Relaxed surfaces of SrHf3N4 (R-3m)

Miller indices refer to the conventional cell with roughly a = 3.3 Å, c = 33.3 Å. A slab's termination, or an adsorbate's site, needn't be the most stable one. Unless it was free, the lattice is the bulk crystal's, which may come from another functional.

A (0001) slab (6 Hf, 8 N and 2 Sr atoms), relaxed in RPBE:
16
Lattice="3.2989 0 0 0 5.7139 0 0 0 26.6573" pbc="T T F"
Sr 0 5.587 7.808
N 1.649 0.893 9.513
N 0 3.861 9.638
Hf 0 1.94 10.558
Hf 1.649 4.736 10.688
N 0 0.028 12.045
N 1.649 2.83 12.01
Hf 1.649 0.952 13.329
Hf 0 3.809 13.329
N 0 1.877 14.613
N 1.649 4.788 14.648
Hf 1.649 2.883 15.969
Hf 0 5.679 16.1
N 0 3.758 17.019
N 1.649 1.012 17.145
Sr 0 2.032 18.849

A (0001) slab with H added as an adsorbate (1 H, 12 Hf, 16 N and 4 Sr atoms), relaxed in RPBE with the first 18 atoms held:
33
Lattice="3.2989 5.7139 0 -3.2989 5.7139 0 0 0 26.6573" pbc="T T F"
Sr 0 5.587 6.558
Sr 0 11.3 6.558
N -1.649 6.607 8.263
N 1.649 6.607 8.263
N 0 3.861 8.388
N 0 9.575 8.388
Hf 0 1.94 9.308
Hf 0 7.654 9.308
Hf -1.649 4.736 9.438
Hf 1.649 4.736 9.438
N 0 0.028 10.795
N 0 5.742 10.795
N -1.649 8.544 10.76
N 1.649 8.544 10.76
Hf 0 3.809 12.079
Hf -1.649 6.666 12.079
Hf 1.649 6.666 12.079
Hf 0 9.523 12.079
N 0 1.876 13.366
N -1.649 4.783 13.397
N 1.649 4.785 13.397
N 0 7.59 13.366
Hf -1.649 2.88 14.72
Hf 1.65 2.887 14.708
Hf 0.003 5.674 14.832
Hf -0.003 11.388 14.832
N 0.001 3.757 15.775
N 0 9.471 15.775
N -1.649 6.724 15.896
N 1.65 6.712 15.9
Sr 0.035 2.009 17.553
Sr -0.034 7.723 17.553
H -1.649 7.77 19.311

A (0001) slab with H added as an adsorbate (1 H, 12 Hf, 16 N and 4 Sr atoms), relaxed in RPBE with the first 18 atoms held:
33
Lattice="3.2989 5.7139 0 -3.2989 5.7139 0 0 0 26.6573" pbc="T T F"
Sr 0 5.587 6.558
Sr 0 11.3 6.558
N -1.649 6.607 8.263
N 1.649 6.607 8.263
N 0 3.861 8.388
N 0 9.575 8.388
Hf 0 1.94 9.308
Hf 0 7.654 9.308
Hf -1.649 4.736 9.438
Hf 1.649 4.736 9.438
N 0 0.028 10.795
N 0 5.742 10.795
N -1.649 8.544 10.76
N 1.649 8.544 10.76
Hf 0 3.809 12.079
Hf -1.649 6.666 12.079
Hf 1.649 6.666 12.079
Hf 0 9.523 12.079
N 0 1.877 13.362
N -1.644 4.784 13.397
N 1.644 4.784 13.397
N 0 7.586 13.369
Hf -1.651 2.882 14.713
Hf 1.651 2.882 14.713
Hf 0 5.668 14.819
Hf 0 11.388 14.844
N 0 3.755 15.791
N 0 9.466 15.754
N -1.674 6.723 15.908
N 1.674 6.723 15.908
Sr 0 7.684 17.532
Sr 0 2.031 17.554
H 0 8.38 19.706

A (0001) slab with S added as an adsorbate (12 Hf, 16 N, 1 S and 4 Sr atoms), relaxed in RPBE with the first 18 atoms held:
33
Lattice="3.2989 5.7139 0 -3.2989 5.7139 0 0 0 26.6573" pbc="T T F"
Sr 0 5.587 6.558
Sr 0 11.3 6.558
N -1.649 6.607 8.263
N 1.649 6.607 8.263
N 0 3.861 8.388
N 0 9.575 8.388
Hf 0 1.94 9.308
Hf 0 7.654 9.308
Hf -1.649 4.736 9.438
Hf 1.649 4.736 9.438
N 0 0.028 10.795
N 0 5.742 10.795
N -1.649 8.544 10.76
N 1.649 8.544 10.76
Hf 0 3.809 12.079
Hf -1.649 6.666 12.079
Hf 1.649 6.666 12.079
Hf 0 9.523 12.079
N -0.001 1.892 13.379
N -1.663 4.767 13.388
N 1.664 4.767 13.381
N -0.001 7.618 13.36
Hf -0.005 11.412 14.706
Hf -1.619 2.878 14.869
Hf 1.628 2.873 14.862
Hf -0.004 5.707 14.89
N 0.009 3.819 15.703
N 1.649 6.663 15.849
N -0.004 9.529 15.849
N -1.652 6.675 15.872
Sr 0.06 7.799 17.799
Sr -0.01 0.298 17.874
S -0.896 2.55 19.186

A (0001) slab (12 Hf, 16 N and 4 Sr atoms), relaxed in RPBE with the first 18 atoms held:
32
Lattice="3.2989 5.7139 0 -3.2989 5.7139 0 0 0 26.6573" pbc="T T F"
Sr 0 5.587 6.558
Sr 0 11.3 6.558
N -1.649 6.607 8.263
N 1.649 6.607 8.263
N 0 3.861 8.388
N 0 9.575 8.388
Hf 0 1.94 9.308
Hf 0 7.654 9.308
Hf -1.649 4.736 9.438
Hf 1.649 4.736 9.438
N 0 0.028 10.795
N 0 5.742 10.795
N -1.649 8.544 10.76
N 1.649 8.544 10.76
Hf 0 3.809 12.079
Hf -1.649 6.666 12.079
Hf 1.649 6.666 12.079
Hf 0 9.523 12.079
N 0 1.898 13.376
N -1.654 4.766 13.383
N 1.655 4.765 13.383
N -0.001 7.619 13.364
Hf 0 0 14.635
Hf -1.624 2.877 14.847
Hf 1.624 2.877 14.847
Hf 0 5.688 14.846
N 0 3.811 15.731
N -1.645 6.671 15.879
N 1.646 6.671 15.879
N 0 9.521 15.88
Sr 0 0.008 17.727
Sr 0.001 7.623 17.674

A (0001) slab with H added as an adsorbate (1 H, 12 Hf, 16 N and 4 Sr atoms), relaxed in RPBE with the first 18 atoms held:
33
Lattice="3.2989 5.7139 0 -3.2989 5.7139 0 0 0 26.6573" pbc="T T F"
Sr 0 5.587 6.558
Sr 0 11.3 6.558
N -1.649 6.607 8.263
N 1.649 6.607 8.263
N 0 3.861 8.388
N 0 9.575 8.388
Hf 0 1.94 9.308
Hf 0 7.654 9.308
Hf -1.649 4.736 9.438
Hf 1.649 4.736 9.438
N 0 0.028 10.795
N 0 5.742 10.795
N -1.649 8.544 10.76
N 1.649 8.544 10.76
Hf 0 3.809 12.079
Hf -1.649 6.666 12.079
Hf 1.649 6.666 12.079
Hf 0 9.523 12.079
N 0 1.907 13.379
N -1.651 4.764 13.383
N 1.651 4.764 13.383
N 0 7.62 13.368
Hf 0 0.011 14.616
Hf -1.618 2.875 14.837
Hf 1.618 2.875 14.837
Hf 0 5.692 14.857
N 0 3.812 15.746
N -1.644 6.672 15.893
N 1.644 6.672 15.892
N 0 9.514 15.861
Sr 0 7.685 17.642
Sr 0 11.305 17.68
H 0.002 9.494 19.204

A (0001) slab with H added as an adsorbate (1 H, 12 Hf, 16 N and 4 Sr atoms), relaxed in RPBE with the first 18 atoms held:
33
Lattice="3.2989 5.7139 0 -3.2989 5.7139 0 0 0 26.6573" pbc="T T F"
Sr 0 5.587 6.558
Sr 0 11.3 6.558
N -1.649 6.607 8.263
N 1.649 6.607 8.263
N 0 3.861 8.388
N 0 9.575 8.388
Hf 0 1.94 9.308
Hf 0 7.654 9.308
Hf -1.649 4.736 9.438
Hf 1.649 4.736 9.438
N 0 0.028 10.795
N 0 5.742 10.795
N -1.649 8.544 10.76
N 1.649 8.544 10.76
Hf 0 3.809 12.079
Hf -1.649 6.666 12.079
Hf 1.649 6.666 12.079
Hf 0 9.523 12.079
N 0 1.915 13.38
N -1.639 4.759 13.384
N 1.639 4.759 13.384
N 0 7.619 13.387
Hf 0 0.004 14.641
Hf 0 5.747 14.766
Hf -1.625 8.562 14.765
Hf 1.625 8.562 14.766
N 0 3.813 15.8
N -1.645 6.674 15.864
N 1.646 6.674 15.864
N 0 9.522 15.86
H 0 3.81 16.829
Sr 0 7.622 17.646
Sr -0.001 0.007 17.744
